Relaxed point defects in AcB3C3 (Pm-3n)

Each is one defect in a periodic cell, named by the atoms that it adds and removes. Nearby atoms may have rearranged, and its site needn't be the most stable one. Unless it was free, the lattice is the bulk crystal's, which may come from another functional.

One interstitial C atom (Ac16B48C49, charge +2), loosely relaxed in r2SCAN:
113
Lattice="9.999 0 0 0 9.999 0 0 0 9.999" pbc="T T T"
B 7.481 1.245 0
C 1.246 2.439 0.049
C 3.738 2.481 0.021
C 6.246 2.494 0
C 8.754 2.468 0.008
B 7.497 3.738 0
B 2.493 6.244 0.002
C 3.725 7.509 0.009
B 2.518 3.743 0.054
C 2.45 0.046 1.244
C 1.251 1.252 1.235
B 5.009 2.49 1.245
B 9.954 2.534 1.248
C 7.506 4.991 1.246
B 0 7.477 1.244
B 4.983 7.503 1.244
C 7.483 9.983 1.234
C 2.514 5.009 1.255
C 0.04 1.246 2.443
B 8.746 9.974 2.435
B 3.744 0.054 2.514
C 5.006 1.255 2.506
Ac 7.484 2.498 2.506
C 0.023 3.736 2.485
C 5.038 3.773 2.51
B 1.247 5.007 2.493
B 3.791 5.04 2.503
B 6.262 5.002 2.499
B 8.752 4.996 2.491
C 0.001 6.244 2.489
C 5.004 6.262 2.494
Ac 2.506 7.484 2.498
Ac 7.49 7.484 2.496
C 0.011 8.754 2.471
C 4.98 8.764 2.486
B 1.244 9.957 2.534
B 6.244 9.997 2.492
Ac 2.654 2.651 2.653
C 2.48 0.019 3.735
C 7.51 0.001 3.724
B 0.053 2.515 3.742
C 7.506 4.99 3.744
B 0.003 7.497 3.741
B 4.992 7.507 3.744
B 5.043 2.504 3.79
C 2.504 5.031 3.773
B 2.492 1.248 5.009
B 7.507 1.244 4.984
C 1.256 2.512 5.005
C 3.773 2.504 5.036
C 6.264 2.499 5.003
C 8.765 2.48 4.978
B 7.507 3.745 4.989
B 2.503 3.789 5.043
Ac 5.016 5.014 5.014
Ac 9.993 5.005 5.005
B 7.507 6.244 4.985
B 2.498 6.261 5.002
C 1.247 7.505 4.986
C 3.745 7.504 4.997
C 6.246 7.507 4.981
C 8.747 7.49 4.985
B 2.492 8.75 4.995
B 7.501 8.742 4.98
Ac 5.005 9.993 5.003
Ac 9.985 9.988 5.006
C 2.495 0.004 6.245
B -0.001 2.49 6.243
C 7.509 4.987 6.246
B 4.984 7.504 6.244
B 9.993 7.486 6.23
C 7.488 9.993 6.226
B 5.003 2.498 6.261
C 2.5 5.007 6.262
B 8.701 9.985 7.448
B 3.741 0.002 7.494
C 4.988 1.245 7.499
C 9.977 1.234 7.476
Ac 2.498 2.508 7.486
Ac 7.484 2.496 7.487
C 0.01 3.724 7.515
C 4.998 3.744 7.51
B 1.245 4.982 7.505
B 3.747 4.99 7.506
B 6.245 4.982 7.507
B 8.742 4.983 7.502
C 4.982 6.244 7.501
C 9.99 6.226 7.484
Ac 2.497 7.487 7.485
Ac 7.475 7.475 7.475
C 4.985 8.746 7.496
C 9.989 8.716 7.459
B 1.246 9.996 7.479
B 6.23 9.99 7.486
B 9.971 2.433 8.744
C 7.491 4.979 8.747
B 9.986 7.448 8.701
B 4.984 7.503 8.743
C 7.454 9.98 8.715
C 2.469 0.006 8.752
B 4.997 2.492 8.752
C 2.481 4.973 8.765
Ac 9.837 9.836 9.835
B 2.54 1.241 9.953
Ac 5.005 5.003 9.994
Ac 9.992 5.005 9.985
B 7.487 6.228 9.993
C 1.236 7.481 9.977
C 6.227 7.486 9.989
C 8.718 7.452 9.987
B 2.438 8.746 9.971
B 7.449 8.699 9.983
Ac 5.009 9.984 9.99

One interstitial C atom (Ac16B48C49, charge -2), loosely relaxed in r2SCAN:
113
Lattice="9.999 0 0 0 9.999 0 0 0 9.999" pbc="T T T"
C 3.767 2.496 0.006
C 6.246 2.483 0.009
Ac 9.932 5.007 0.016
B 7.478 6.238 -0.001
C 1.235 7.486 0.005
C 3.756 7.484 0.009
C 6.239 7.479 0.004
C 8.713 7.487 0.007
B 2.495 8.711 0.027
B 7.484 8.73 0.009
Ac 4.99 9.987 0.022
B 2.468 1.087 0.189
C 1.249 1.978 0.525
B 5.002 2.493 1.238
C 2.49 5.011 1.23
C 7.488 4.982 1.256
B 4.995 7.479 1.257
B 9.987 7.476 1.261
C 2.558 9.865 1.334
C 7.495 9.978 1.271
B 0.049 2.304 1.428
C 5.003 1.216 2.512
Ac 2.576 2.49 2.537
Ac 7.506 2.466 2.491
C 0.018 3.699 2.527
C 5.017 3.739 2.508
B 1.248 4.961 2.487
B 3.753 4.986 2.486
B 6.247 4.976 2.502
B 8.741 4.961 2.505
C 4.997 6.228 2.5
C 9.983 6.216 2.503
Ac 2.494 7.456 2.513
Ac 7.496 7.472 2.497
C 5.022 8.715 2.533
C 9.989 8.699 2.528
B 1.249 9.939 2.55
B 3.764 9.928 2.537
B 6.248 9.967 2.523
C 9.942 1.155 2.63
B 8.732 9.953 2.559
C 2.502 4.98 3.742
C 7.49 4.973 3.749
B -0.001 2.46 3.784
B 5.011 2.479 3.761
B 5.006 7.484 3.759
B 9.988 7.475 3.757
C 2.505 9.956 3.79
C 7.475 9.956 3.773
B 2.504 1.227 5.016
B 7.497 1.233 5.007
C 1.258 2.485 5.006
C 3.777 2.481 5.007
C 6.252 2.486 5.01
C 8.734 2.481 5.005
B 2.504 3.737 5
B 7.495 3.733 5.001
Ac 4.996 4.982 4.994
Ac 9.996 4.986 4.984
B 2.503 6.233 5.003
B 7.486 6.238 5.004
C 1.246 7.484 5.003
C 3.752 7.48 5.009
C 6.246 7.486 5
C 8.738 7.479 5.006
B 2.504 8.729 5.013
B 7.484 8.728 5.002
Ac 4.995 9.984 5.017
Ac 9.997 9.975 5.03
B 9.993 2.503 6.233
C 2.509 5.003 6.226
C 7.481 5.017 6.235
B 5.004 7.482 6.25
B 5.007 2.491 6.253
B 9.986 7.486 6.255
C 2.507 9.985 6.271
C 7.493 9.986 6.258
C 9.936 3.805 7.398
B 1.243 0.003 7.525
B 8.738 0.005 7.5
C 5.003 1.233 7.506
C 0 1.26 7.477
Ac 2.552 2.475 7.492
Ac 7.495 2.502 7.496
C 5.007 3.754 7.498
B 1.244 5.02 7.471
B 3.764 5.036 7.473
B 6.244 5.004 7.486
B 8.725 5.016 7.452
C 5.01 6.253 7.472
C 9.98 6.265 7.485
Ac 2.492 7.507 7.502
Ac 7.495 7.496 7.507
C 4.999 8.738 7.512
C 9.988 8.747 7.509
B 3.749 9.984 7.526
B 6.243 9.984 7.51
B 9.996 2.66 8.631
C 7.479 4.995 8.733
C 2.55 5.095 8.683
C 7.473 9.98 8.746
B 4.999 2.48 8.772
B 4.995 7.486 8.755
B 9.987 7.494 8.752
C 2.475 9.963 8.786
C 1.243 2.987 9.514
B 2.481 3.873 9.832
B 7.492 1.254 9.982
C 8.718 2.489 9.957
B 7.492 3.718 9.996
Ac 4.992 4.983 9.988
B 2.497 6.259 9.987
Ac 9.925 9.969 9.998

One interstitial C atom (Ac16B48C49, charge -4), loosely relaxed in r2SCAN:
113
Lattice="9.999 0 0 0 9.999 0 0 0 9.999" pbc="T T T"
C 2.491 0.004 0.012
Ac 4.983 -0.001 0.001
Ac 9.966 5.001 0.004
B 7.492 6.253 0.012
C 6.256 7.491 0.037
C 8.725 7.498 0.035
B 7.492 8.74 0.024
B 2.491 6.209 0.064
C 1.198 7.414 0.13
C 3.785 7.419 0.122
B 2.489 8.47 0.33
B 5.021 2.49 1.182
B 9.961 2.486 1.181
C 2.494 4.94 1.223
C 7.492 4.99 1.254
B 4.998 7.447 1.323
B 9.981 7.446 1.321
C 7.49 9.97 1.254
C 2.495 9.537 1.56
Ac 2.496 2.176 2.235
C 5.016 1.183 2.441
C 9.955 1.181 2.441
C 5.014 3.681 2.449
Ac 7.486 2.479 2.493
C 9.968 3.681 2.45
B 1.286 4.769 2.462
B 3.693 4.768 2.463
B 6.233 4.96 2.525
B 8.74 4.955 2.526
Ac 7.488 7.45 2.533
B 6.254 9.959 2.487
B 8.724 9.953 2.492
C 5.024 6.198 2.558
C 9.941 6.198 2.557
C 5.039 8.684 2.566
C 9.947 8.678 2.568
B 1.225 9.795 2.559
B 3.752 9.784 2.564
Ac 2.486 7.223 2.718
C 2.486 4.507 3.549
B 4.99 2.449 3.687
B 9.984 2.447 3.684
C 7.483 4.962 3.756
B 5.039 7.479 3.798
B 9.934 7.477 3.796
C 2.481 9.929 3.778
C 7.489 9.989 3.751
B 2.484 3.383 4.626
B 2.49 1.215 4.935
C 1.21 2.395 4.866
C 3.767 2.399 4.869
Ac 5.016 0.001 4.997
B 7.49 1.265 4.992
C 6.245 2.517 4.965
C 8.73 2.512 4.962
B 7.488 3.783 4.975
Ac 0.227 5.002 5.001
Ac 4.748 4.994 4.999
B 7.49 6.214 5.022
C 6.247 7.483 5.036
C 8.732 7.479 5.033
B 7.486 8.73 5.008
Ac 9.961 9.998 5.002
C 1.211 7.601 5.131
C 3.767 7.602 5.132
B 2.488 8.784 5.061
B 2.493 6.616 5.372
C 7.488 0.006 6.249
C 2.497 0.071 6.219
B 5.044 2.522 6.203
B 9.938 2.521 6.2
C 7.494 5.034 6.242
B 4.992 7.549 6.315
B 9.985 7.549 6.315
C 2.493 5.494 6.45
Ac 2.495 2.785 7.276
B 1.237 0.226 7.433
B 3.747 0.209 7.438
C 5.029 1.319 7.43
C 9.941 1.315 7.432
C 5.041 3.799 7.443
C 9.951 3.799 7.442
B 6.253 0.043 7.506
B 8.724 0.038 7.512
Ac 7.49 2.544 7.463
B 6.238 5.043 7.472
B 8.745 5.038 7.471
B 1.286 5.232 7.536
B 3.691 5.233 7.537
C 5.008 6.317 7.549
Ac 7.49 7.514 7.508
C 9.965 6.315 7.551
C 5.025 8.811 7.557
C 9.956 8.81 7.558
Ac 2.482 7.825 7.76
C 2.485 0.474 8.43
C 7.489 0.026 8.743
B 4.997 2.55 8.677
B 9.983 2.551 8.676
C 7.486 5.005 8.744
C 2.484 5.061 8.776
B 5.019 7.511 8.819
B 9.956 7.508 8.818
B 2.492 1.531 9.667
C 1.195 2.581 9.877
C 3.782 2.587 9.867
B 2.49 3.79 9.934
Ac 9.994 -0.001 9.994
B 7.486 1.256 9.973
C 6.253 2.499 9.965
C 8.724 2.503 9.963
B 7.489 3.743 9.988
Ac 5.011 4.997 9.997

One interstitial C atom (Ac16B48C49, charge -1, atomic moments summing to 0.7 μB), relaxed in r2SCAN:
113
Lattice="9.999 0 0 0 9.999 0 0 0 9.999" pbc="T T T"
C 3.746 2.49 0.004
C 6.246 2.485 0.004
B 7.5 3.727 0.008
Ac 9.945 5.034 0.009
B 7.482 6.242 -0.001
C 1.243 7.484 0.005
C 3.758 7.482 0.009
C 6.244 7.481 0.004
C 8.72 7.485 0.008
B 2.504 8.71 0.028
B 7.486 8.725 0.011
Ac 9.943 9.934 0.005
Ac 5.002 9.981 0.023
B 2.506 1.105 0.186
C 1.247 1.986 0.505
B 4.992 2.492 1.248
C 2.488 4.993 1.223
C 7.49 4.981 1.254
B 4.997 7.479 1.259
B 9.992 7.474 1.268
C 2.564 9.875 1.33
C 7.496 9.977 1.271
B 9.989 2.304 1.39
C 4.997 1.217 2.51
Ac 7.49 2.466 2.506
C 0.013 3.695 2.514
C 5.01 3.733 2.505
B 1.246 4.956 2.481
B 3.749 4.98 2.484
B 6.246 4.975 2.499
B 8.741 4.961 2.501
C 4.995 6.225 2.496
C 9.987 6.214 2.501
Ac 2.499 7.458 2.515
Ac 7.493 7.47 2.508
C 5.018 8.714 2.534
C 9.992 8.7 2.528
B 1.247 9.944 2.545
B 3.764 9.93 2.536
B 6.246 9.965 2.523
C 9.928 1.159 2.615
Ac 2.55 2.483 2.558
B 8.728 9.953 2.558
C 2.499 4.978 3.738
C 7.491 4.972 3.747
B 5.006 2.478 3.764
B 9.988 2.461 3.78
B 5.004 7.484 3.76
B 9.991 7.477 3.757
C 2.5 9.959 3.789
C 7.474 9.954 3.773
B 2.5 1.221 5.015
B 7.495 1.231 5.009
C 1.25 2.486 5.006
C 3.771 2.481 5.004
C 6.249 2.487 5.007
C 8.732 2.481 5.007
B 2.498 3.746 4.996
B 7.493 3.736 5.003
Ac 4.999 4.989 4.993
Ac 9.991 4.991 4.982
B 2.5 6.234 5.001
B 7.487 6.238 5.005
C 1.246 7.485 5.003
C 3.75 7.481 5.01
C 6.245 7.486 5.002
C 8.74 7.48 5.007
B 2.499 8.731 5.012
B 7.485 8.728 5.004
Ac 4.998 9.979 5.018
Ac 9.991 9.974 5.029
B 5.01 2.491 6.247
B 9.986 2.504 6.234
C 2.506 5.005 6.224
C 7.481 5.015 6.236
B 5.003 7.483 6.252
B 9.989 7.489 6.255
C 2.504 9.988 6.274
C 7.496 9.992 6.262
C 9.932 3.806 7.404
B 1.246 0.009 7.532
B 8.742 0.007 7.507
C 5.002 1.236 7.507
C 0.004 1.268 7.495
Ac 2.546 2.481 7.456
Ac 7.49 2.503 7.501
C 5.004 3.752 7.497
B 1.246 5.019 7.472
B 3.766 5.036 7.472
B 6.245 5.002 7.488
B 8.726 5.017 7.453
C 5.011 6.252 7.475
C 9.985 6.266 7.484
Ac 2.499 7.507 7.499
Ac 7.492 7.497 7.5
C 5 8.741 7.515
C 9.992 8.752 7.511
B 3.75 9.988 7.527
B 6.245 9.989 7.513
B 9.977 2.66 8.63
C 7.487 4.992 8.737
C 2.558 5.087 8.684
B 9.994 7.494 8.744
B 4.991 2.48 8.761
B 4.998 7.486 8.754
C 2.48 9.974 8.792
C 7.482 9.984 8.755
C 1.246 2.971 9.518
B 2.513 3.86 9.829
B 7.501 1.242 9.995
C 8.744 2.486 9.995
Ac 5.002 4.986 9.987
B 2.505 6.256 9.986

One interstitial C atom (Ac16B48C49, charge -3, atomic moments summing to 0.6 μB), loosely relaxed in r2SCAN:
113
Lattice="9.999 0 0 0 9.999 0 0 0 9.999" pbc="T T T"
C 2.49 0 0
Ac 9.963 4.998 0.001
B 7.49 6.254 0.006
C 6.252 7.498 0.032
C 8.728 7.501 0.032
B 7.492 8.74 0.023
Ac 5.006 9.996 0.001
B 2.492 6.205 0.067
C 1.209 7.418 0.128
C 3.773 7.422 0.123
B 2.489 8.44 0.34
B 5.016 2.486 1.19
B 9.96 2.484 1.19
C 2.494 4.944 1.223
C 7.493 4.995 1.254
B 4.994 7.452 1.321
B 9.984 7.451 1.32
C 7.489 9.975 1.253
C 2.491 9.587 1.489
Ac 2.491 2.216 2.261
C 5.003 1.182 2.442
C 9.966 1.184 2.445
Ac 7.487 2.487 2.498
C 5.015 3.684 2.451
C 9.967 3.683 2.451
B 1.277 4.786 2.461
B 3.7 4.787 2.461
B 6.231 4.966 2.527
B 8.742 4.962 2.527
Ac 7.486 7.45 2.533
B 1.212 9.826 2.539
B 3.77 9.822 2.54
B 6.256 9.962 2.487
B 8.723 9.96 2.491
C 5.015 6.202 2.555
C 9.955 6.2 2.555
C 5.037 8.689 2.552
C 9.951 8.685 2.555
Ac 2.494 7.245 2.723
C 2.486 4.525 3.55
B 9.986 2.449 3.688
B 4.991 2.45 3.691
C 7.484 4.971 3.757
B 5.036 7.484 3.796
B 9.944 7.482 3.795
C 2.486 9.925 3.763
C 7.491 9.99 3.75
B 2.484 3.398 4.631
B 2.49 1.205 4.931
C 1.216 2.395 4.866
C 3.762 2.397 4.868
Ac 5.025 0 4.997
Ac 9.954 0 5.003
B 7.491 1.264 4.994
C 6.241 2.516 4.965
C 8.732 2.511 4.964
B 7.487 3.784 4.974
Ac 0.227 4.998 5.004
Ac 4.75 5 4.993
B 7.491 6.215 5.025
C 6.245 7.487 5.034
C 8.737 7.482 5.033
B 7.487 8.734 5.006
C 1.217 7.601 5.13
C 3.762 7.602 5.131
B 2.49 8.793 5.066
B 2.494 6.599 5.366
C 7.487 0.008 6.25
C 2.493 0.073 6.234
B 5.034 2.517 6.204
B 9.942 2.513 6.203
C 7.494 5.028 6.242
B 9.987 7.549 6.308
B 4.991 7.55 6.311
C 2.493 5.473 6.447
Ac 2.485 2.752 7.274
C 5.026 1.314 7.444
C 9.941 1.309 7.447
C 5.023 3.798 7.444
C 9.962 3.796 7.444
B 6.254 0.039 7.507
B 8.722 0.037 7.513
B 1.209 0.176 7.457
B 3.767 0.172 7.459
Ac 7.491 2.547 7.465
B 6.236 5.037 7.471
B 8.747 5.033 7.471
B 1.279 5.211 7.536
B 3.701 5.212 7.538
C 5.011 6.315 7.547
C 9.964 6.315 7.548
Ac 7.49 7.512 7.502
C 5.011 8.814 7.554
C 9.975 8.816 7.556
Ac 2.488 7.783 7.737
C 2.488 0.412 8.509
C 7.488 0.024 8.745
B 4.993 2.547 8.679
B 9.983 2.546 8.678
C 7.486 5.004 8.744
C 2.484 5.055 8.774
B 5.017 7.513 8.809
B 9.962 7.512 8.809
B 2.49 1.559 9.659
C 1.206 2.576 9.876
C 3.77 2.581 9.87
B 2.487 3.794 9.931
Ac 9.971 0.001 9.998
B 7.485 1.259 9.976
C 6.25 2.498 9.966
C 8.726 2.5 9.967
B 7.489 3.745 9.992
Ac 5.015 5.001 9.998

One interstitial Ac atom (Ac17B48C48, charge +3, atomic moments summing to 1.4 μB), loosely relaxed in r2SCAN:
113
Lattice="9.999 0 0 0 9.999 0 0 0 9.999" pbc="T T T"
B 2.176 2.808 0.019
Ac 5.171 5.03 0.003
C 3.886 7.433 0.003
B 2.488 7.835 0.004
C 3.734 2.686 0.066
Ac 2.466 0.296 0.155
B 9.871 2.408 1.261
B 4.958 2.522 1.266
C 7.525 4.973 1.252
C 2.58 5.137 1.298
B 9.942 7.426 1.257
B 5.025 7.471 1.304
C 7.463 9.99 1.294
B 0.841 9.979 2.303
C 2.365 0.037 2.546
C 9.837 1.242 2.48
C 5.006 1.261 2.513
Ac 7.454 2.525 2.532
C 0.003 3.712 2.468
C 5.006 3.766 2.512
B 1.25 5.026 2.487
B 3.8 5.049 2.508
B 6.259 4.99 2.516
B 8.762 4.969 2.487
C 5.034 6.247 2.528
C 9.992 6.213 2.494
Ac 7.495 7.431 2.54
C 5.033 8.726 2.525
C 9.883 8.688 2.457
B 6.271 9.982 2.527
B 8.642 9.981 2.515
B 3.926 0.001 2.626
Ac 2.496 7.48 2.623
Ac 2.491 2.611 2.669
B 9.959 2.479 3.737
C 7.51 4.973 3.747
B 9.974 7.474 3.744
B 5.008 2.518 3.776
C 2.506 5.023 3.77
B 5.038 7.487 3.78
C 7.496 9.973 3.754
C 2.76 0.007 3.952
Ac 0.029 9.982 4.912
B 7.528 1.249 4.99
C 1.239 2.473 5.001
C 3.784 2.542 5.036
C 6.259 2.508 4.997
C 8.747 2.5 4.988
B 7.504 3.744 4.989
B 2.516 3.807 5.015
Ac 5.026 5.001 4.999
Ac 9.989 4.972 4.983
B 2.513 6.228 5.007
B 7.518 6.218 4.993
C 1.245 7.511 4.998
C 3.801 7.464 5.024
C 6.281 7.479 4.994
C 8.759 7.469 4.991
B 2.599 8.742 5.043
B 7.52 8.719 4.985
Ac 5.132 9.996 5.021
B 2.602 1.266 5.053
C 2.634 0.016 6.207
B 5.009 2.524 6.248
B 9.972 2.479 6.214
C 2.505 5.023 6.232
C 7.514 4.978 6.233
B 5.039 7.477 6.23
B 9.994 7.477 6.215
C 7.511 9.981 6.219
C 9.875 1.218 7.43
Ac 7.481 2.528 7.445
Ac 2.488 2.619 7.402
Ac 7.506 7.435 7.434
Ac 2.511 7.481 7.406
B 8.67 9.982 7.418
B 3.953 0.008 7.459
C 5.022 1.267 7.495
C 9.991 3.728 7.497
C 5.012 3.762 7.511
B 1.253 5.03 7.49
B 6.265 4.991 7.484
B 8.759 4.973 7.486
B 3.812 5.063 7.487
C 9.998 6.219 7.468
C 5.05 6.251 7.463
C 5.04 8.733 7.491
C 9.932 8.717 7.483
B 0.919 9.995 7.537
B 6.291 9.983 7.464
C 2.437 0.052 7.711
B 9.878 2.428 8.687
B 4.995 2.517 8.727
C 7.517 4.972 8.727
C 2.606 5.154 8.688
B 9.965 7.43 8.695
B 5.038 7.468 8.695
C 7.47 9.978 8.666
C 0.897 2.151 9.901
Ac 9.586 9.878 9.949
B 7.451 1.344 9.993
C 6.198 2.501 9.982
C 8.637 2.499 9.99
B 7.485 3.733 9.986
B 2.745 4.21 9.978
Ac 0.033 4.87 9.983
B 2.589 6.137 9.996
B 7.537 6.195 9.984
C 1.094 7.446 9.984
C 6.28 7.436 9.992
C 8.706 7.395 9.973
B 7.484 8.534 9.979
Ac 5.362 9.924 9.988

One interstitial Ac atom (Ac17B48C48, charge +1, atomic moments summing to 1.4 μB), loosely relaxed in r2SCAN:
113
Lattice="9.999 0 0 0 9.999 0 0 0 9.999" pbc="T T T"
Ac 2.399 0.309 0.004
B 7.424 1.342 0
B 2.202 2.761 -0.001
Ac 5.152 5.026 0.002
B 7.53 6.189 -0.001
C 3.877 7.437 0.001
C 8.689 7.383 0.001
Ac 9.553 9.88 0.003
B 9.857 2.403 1.267
B 4.971 2.521 1.262
C 7.516 4.977 1.261
C 2.599 5.147 1.298
B 9.938 7.413 1.27
B 5.03 7.47 1.3
C 7.44 9.988 1.315
B 0.857 9.986 2.304
C 2.388 0.04 2.465
C 9.832 1.229 2.51
C 5.025 1.271 2.511
Ac 7.458 2.527 2.54
C 9.991 3.722 2.491
C 5.012 3.777 2.51
B 1.253 5.029 2.493
B 6.265 4.992 2.518
B 8.758 4.969 2.501
B 3.81 5.063 2.511
C 9.989 6.21 2.507
C 5.048 6.252 2.53
C 5.043 8.723 2.519
C 9.895 8.688 2.473
B 6.28 9.982 2.53
B 3.943 0.011 2.605
Ac 2.49 2.613 2.587
Ac 7.501 7.434 2.552
Ac 2.5 7.493 2.609
B 8.651 9.974 2.551
B 9.963 2.473 3.747
B 5.012 2.533 3.761
C 2.506 5.022 3.763
C 7.512 4.982 3.758
B 5.045 7.482 3.774
B 9.981 7.482 3.757
C 7.518 9.967 3.769
C 2.799 0.017 3.883
Ac 5.175 0.007 5.003
B 7.546 1.248 4.998
B 2.66 1.279 4.999
C 1.257 2.464 4.992
C 6.271 2.518 4.995
C 8.755 2.501 4.999
C 3.798 2.561 4.997
B 7.514 3.745 4.996
B 2.52 3.794 4.996
Ac 5.029 5.006 4.995
Ac 9.994 4.972 4.996
B 2.52 6.226 4.996
B 7.525 6.223 5.001
C 1.254 7.514 4.998
C 3.812 7.454 5
C 6.291 7.482 4.998
C 8.771 7.468 5.002
B 7.543 8.723 4.998
B 2.651 8.755 5.002
Ac 0.108 9.986 4.999
C 2.793 0.022 6.119
B 5.015 2.528 6.231
B 9.967 2.469 6.239
C 2.512 5.024 6.228
C 7.515 4.985 6.238
B 5.042 7.479 6.224
B 9.984 7.477 6.24
C 7.518 9.974 6.226
B 3.936 0.01 7.392
Ac 2.487 2.613 7.407
Ac 7.503 7.435 7.442
Ac 2.497 7.503 7.389
B 8.65 9.973 7.449
C 2.382 0.048 7.538
C 9.83 1.226 7.473
C 5.025 1.269 7.475
Ac 7.461 2.522 7.459
C 9.989 3.725 7.505
C 5.015 3.775 7.491
B 1.254 5.03 7.498
B 6.261 4.992 7.48
B 8.758 4.97 7.49
B 3.809 5.061 7.484
C 9.991 6.212 7.482
C 5.043 6.253 7.462
C 5.04 8.728 7.483
C 9.893 8.69 7.537
B 6.274 9.983 7.464
B 0.855 9.985 7.706
B 9.853 2.401 8.717
B 4.973 2.522 8.729
C 7.51 4.974 8.733
C 2.596 5.148 8.696
B 9.94 7.417 8.726
B 5.029 7.472 8.697
C 7.439 9.975 8.681
C 0.836 2.188 9.987
C 6.192 2.511 9.994
C 8.602 2.493 9.995
C 3.774 2.655 9.994
B 7.471 3.73 9.996
B 2.725 4.192 9.997
Ac 0.041 4.838 9.993
B 2.585 6.142 9.997
C 1.087 7.429 9.997
C 6.266 7.435 9.997
B 2.477 7.844 9.989
B 7.461 8.535 9.993
Ac 5.308 9.946 9.991

One interstitial Ac atom (Ac17B48C48, charge +4, atomic moments summing to 0.7 μB), loosely relaxed in r2SCAN:
113
Lattice="9.999 0 0 0 9.999 0 0 0 9.999" pbc="T T T"
Ac 2.495 0.31 0.039
B 7.458 1.351 0
C 8.647 2.491 0.005
C 3.739 2.684 0.05
B 2.185 2.817 0.011
Ac 5.17 5.028 0.001
C 3.891 7.438 0.002
C 6.286 7.438 0
B 2.493 7.837 0.002
Ac 5.377 9.926 -0.001
B 9.895 2.412 1.272
B 4.968 2.523 1.26
C 7.527 4.974 1.256
C 2.586 5.141 1.297
B 9.965 7.429 1.279
B 5.033 7.468 1.304
C 7.479 9.987 1.31
C 2.432 0.039 2.419
B 0.899 9.981 2.424
C 9.881 1.213 2.51
C 5.014 1.255 2.499
Ac 7.465 2.529 2.537
C 0.006 3.709 2.474
C 5.01 3.763 2.507
B 1.252 5.025 2.49
B 6.263 4.988 2.52
B 8.764 4.968 2.487
B 3.806 5.051 2.505
C -0.001 6.215 2.504
C 5.038 6.248 2.529
Ac 7.504 7.428 2.547
C 5.043 8.73 2.518
C 9.922 8.716 2.489
B 3.968 9.996 2.54
B 6.286 9.983 2.53
B 8.659 9.978 2.537
Ac 2.499 2.618 2.644
Ac 2.513 7.471 2.612
B 5.006 2.515 3.765
B 9.974 2.484 3.753
C 2.501 5.022 3.768
C 7.51 4.97 3.753
B 5.04 7.486 3.777
B 9.992 7.468 3.759
C 7.488 9.974 3.759
C 2.616 0.006 3.89
B 2.554 1.257 5.014
B 7.504 1.25 4.995
C 1.226 2.482 4.996
C 3.774 2.522 5.011
C 6.25 2.504 4.994
C 8.741 2.49 4.993
B 7.5 3.743 4.994
B 2.509 3.807 5.004
Ac 5.021 4.998 5.002
Ac 9.982 4.968 4.99
B 2.507 6.229 4.999
B 7.515 6.217 4.997
C 1.235 7.502 4.996
C 3.793 7.479 5.006
C 6.276 7.483 4.995
C 8.755 7.475 4.994
B 2.555 8.746 5.007
B 7.505 8.718 4.992
Ac 5.095 9.995 5.005
Ac 9.955 9.976 4.991
C 2.608 0.012 6.154
B 5.002 2.512 6.243
B 9.966 2.484 6.225
C 2.504 5.024 6.227
C 7.512 4.977 6.238
B 5.036 7.484 6.226
B 9.988 7.47 6.223
C 7.492 9.98 6.229
C 9.87 1.219 7.449
Ac 2.487 2.632 7.379
Ac 7.501 7.433 7.442
Ac 2.511 7.477 7.394
B 8.656 9.983 7.44
B 3.959 0.004 7.463
C 5.016 1.261 7.497
Ac 7.473 2.532 7.454
C 9.989 3.724 7.506
C 5.005 3.758 7.506
B 1.252 5.031 7.493
B 6.261 4.989 7.483
B 8.759 4.974 7.493
B 3.809 5.063 7.488
C 9.996 6.221 7.474
C 5.043 6.251 7.46
C 5.038 8.735 7.494
C 9.926 8.716 7.505
B 6.285 9.985 7.469
C 2.431 0.054 7.639
B 0.903 9.994 7.553
B 9.883 2.423 8.702
B 4.986 2.516 8.734
C 7.525 4.972 8.733
C 2.602 5.156 8.686
B 9.967 7.434 8.708
B 5.035 7.468 8.695
C 7.477 9.98 8.679
C 0.904 2.154 9.927
C 6.202 2.5 9.988
B 7.49 3.729 9.998
B 2.743 4.218 9.98
Ac 0.037 4.872 9.99
B 2.594 6.138 9.994
B 7.544 6.198 9.994
C 8.717 7.403 9.993
C 1.1 7.451 9.994
B 7.495 8.529 9.993
Ac 9.593 9.883 9.984
